Relaxed structures: I4mm Pb2ZrTiO6(100) [perovskite (110)] on Pnma LaInO3(100)

1 cell of Pb2ZrTiO6(100) on 1 of LaInO3(100), with [010] along [001]; the film is strained by +0.7% and −0.7% in the plane and +0.2% along its normal. The learned potential PET-MAD placed the film on the substrate, for up to three pairs of terminations. DFT then relaxed up to 6 Å on each side of the interface, with the rest of the substrate held and the rest of the film rigid, and the same atoms of each slab alone.

The interface (14 In, 14 La, 84 O, 14 Pb, 7 Ti and 7 Zr atoms), relaxed in r2SCAN+rVV10:
140
Lattice="5.7234 0 0 0 8.2268 0 0 0 53.76" pbc="T T F"
O 3.78 0.142 7.041
O 3.778 3.973 7.039
O 0.653 2.057 7.633
La 3.011 6.172 7.7
In 5.638 0.11 7.982
In 5.637 4.004 7.981
La 2.931 2.059 8.105
O 5.314 6.168 8.074
O 1.694 4.598 9.047
O 1.693 7.744 9.048
O 4.659 0.428 9.834
O 4.656 3.676 9.831
La 0.122 6.171 10.527
O 2.215 2.056 10.567
In 2.838 0.021 10.866
In 2.838 4.093 10.867
O 3.464 6.17 11.037
La 5.637 2.055 11.242
O 1.121 4.61 12.067
O 1.121 7.731 12.067
O 3.982 0.496 12.679
O 3.982 3.617 12.679
La 2.772 6.17 13.54
O 0.654 2.057 13.588
In 0 0 13.858
In 0 4.113 13.858
O 5.069 6.17 14.128
La 2.951 2.057 14.176
O 1.741 4.61 15.037
O 1.741 7.731 15.037
O 4.603 0.496 15.649
O 4.603 3.617 15.649
La 0.089 6.17 16.51
O 2.208 2.057 16.558
In 2.862 0 16.828
In 2.862 4.113 16.828
La 5.634 2.057 17.146
O 3.516 6.17 17.099
O 1.121 4.61 18.007
O 1.121 7.731 18.007
O 3.982 0.496 18.619
O 3.982 3.617 18.619
O 0.654 2.057 19.528
La 2.772 6.17 19.48
In 0 0 19.799
In 0 4.113 19.799
La 2.951 2.057 20.117
O 5.069 6.17 20.069
O 1.741 4.61 20.978
O 1.741 7.731 20.978
O 4.606 0.484 21.578
O 4.595 3.629 21.567
O 2.224 2.049 22.518
La 0.087 6.168 22.472
In 2.862 4.127 22.76
In 2.871 8.207 22.755
La 5.628 2.072 23.058
O 3.521 6.166 23.098
O 1.13 4.598 23.935
O 1.183 7.697 23.986
O 4.015 0.481 24.5
O 4.011 3.604 24.487
O 0.583 2.043 25.459
La 2.788 6.18 25.509
In 5.71 4.126 25.701
In 0.003 8.222 25.695
La 2.918 2.039 25.941
O 5.144 6.17 25.938
O 1.801 4.303 26.815
O 1.801 7.981 26.931
O 4.435 3.63 27.343
O 4.469 0.266 27.43
O 3.152 6.185 28.43
Pb 5.506 6.445 28.416
O 2.61 1.926 28.501
Ti 2.821 0.048 28.558
Zr 2.845 4.204 28.59
Pb 5.634 2.147 28.738
O 1.437 7.998 29.874
O 1.349 4.052 30.004
O 4.163 8.116 30.04
O 4.267 3.895 30.124
Zr 0.014 0.057 31.397
O 0.061 2.023 31.4
Ti 5.716 4.204 31.398
Pb 2.842 2.369 31.47
O 5.627 6.021 31.46
Pb 2.921 6.488 31.477
O 1.406 3.935 32.783
O 4.358 3.885 32.84
O 1.478 8.031 32.885
O 4.255 8.034 32.884
Ti 2.868 0.094 34.266
O 2.864 1.895 34.27
Pb 0.009 2.392 34.266
Zr 2.868 4.21 34.266
O 2.867 6.145 34.268
Pb 0.009 6.502 34.265
O 1.477 8.031 35.649
O 1.393 3.921 35.731
O 4.34 3.918 35.732
O 4.255 8.031 35.651
Zr 0.006 0.097 37.113
O 0.005 2.031 37.115
Pb 2.87 2.389 37.113
Ti 0.006 4.208 37.113
O 0.003 6.009 37.117
Pb 2.87 6.505 37.113
O 1.393 3.918 38.499
O 4.339 3.917 38.497
O 1.478 8.031 38.579
O 4.255 8.034 38.578
Ti 2.868 0.094 39.961
O 2.864 1.895 39.964
Pb 0.009 2.392 39.96
Zr 2.868 4.21 39.961
O 2.867 6.145 39.963
Pb 0.009 6.502 39.96
O 1.477 8.031 41.344
O 4.255 8.031 41.346
O 1.393 3.921 41.426
O 4.34 3.918 41.426
Pb 2.96 6.385 42.659
Pb 2.696 2.328 42.751
O 5.546 6.027 42.813
Zr 0.037 0.045 42.873
O 0.176 2.02 42.914
Ti 5.635 4.191 42.889
O 1.562 4.152 43.953
O 3.987 8.202 43.981
O 4.497 3.925 44.37
O 1.143 7.978 44.6
Ti 2.999 0.084 45.494
O 2.583 1.958 45.548
Zr 2.607 4.206 45.588
Pb 0.088 2.201 45.748
O 3.016 6.184 45.653
Pb 5.486 6.417 45.921
O 4.295 0.047 46.701
O 1.048 4.058 46.726

The strained slab of I4mm Pb2ZrTiO6(100) [perovskite (110)] alone (42 O, 14 Pb, 7 Ti and 7 Zr atoms), relaxed in r2SCAN+rVV10:
70
Lattice="5.7234 0 0 0 8.2268 0 0 0 33.6" pbc="T T F"
O 1.57 0.051 7.202
O 4.688 4.087 7.295
Pb 0.305 6.435 7.933
Pb 5.677 2.204 8.216
Zr 3.119 4.187 8.41
O 2.674 6.165 8.376
Ti 2.792 0.083 8.467
O 3.187 1.968 8.475
O 4.667 7.948 9.281
O 1.177 3.89 9.523
O 1.781 0.014 9.967
O 4.106 4.177 10.092
O 5.555 2.008 10.977
Zr 5.708 0.024 11.058
Ti 0.087 4.177 11.055
O 0.225 6.022 11.094
Pb 3.013 2.27 11.191
Pb 2.763 6.344 11.257
O 1.498 3.906 12.4
O 4.484 3.921 12.634
O 1.493 8.021 12.578
O 4.27 8.024 12.578
Ti 2.882 0.084 13.96
O 2.879 1.885 13.963
Pb 0.023 2.381 13.959
Zr 2.882 4.2 13.96
O 2.882 6.135 13.962
Pb 0.023 6.492 13.959
O 1.492 8.02 15.343
O 4.269 8.021 15.345
O 1.408 3.91 15.425
O 4.354 3.907 15.425
Zr 0.021 0.086 16.807
O 0.02 2.021 16.809
Pb 2.885 2.378 16.806
Ti 0.02 4.197 16.807
O 0.017 5.998 16.811
Pb 2.885 6.495 16.807
O 1.408 3.908 18.192
O 4.353 3.907 18.191
O 1.493 8.021 18.273
O 4.27 8.024 18.272
Ti 2.882 0.084 19.654
O 2.879 1.885 19.658
Pb 0.023 2.381 19.654
Zr 2.882 4.2 19.654
O 2.882 6.135 19.656
Pb 0.023 6.492 19.654
O 1.492 8.02 21.038
O 4.269 8.021 21.04
O 1.408 3.91 21.12
O 4.354 3.907 21.12
Pb 2.711 2.317 22.444
Pb 2.974 6.375 22.352
O 5.561 6.017 22.507
Zr 0.051 0.035 22.567
O 0.191 2.01 22.608
Ti 5.65 4.181 22.583
O 1.576 4.141 23.646
O 4.002 8.191 23.674
O 4.512 3.915 24.064
O 1.158 7.968 24.294
Ti 3.013 0.073 25.187
O 2.598 1.948 25.241
Zr 2.622 4.196 25.282
O 3.031 6.173 25.347
Pb 0.103 2.191 25.442
Pb 5.5 6.406 25.615
O 4.31 0.036 26.395
O 1.063 4.047 26.42
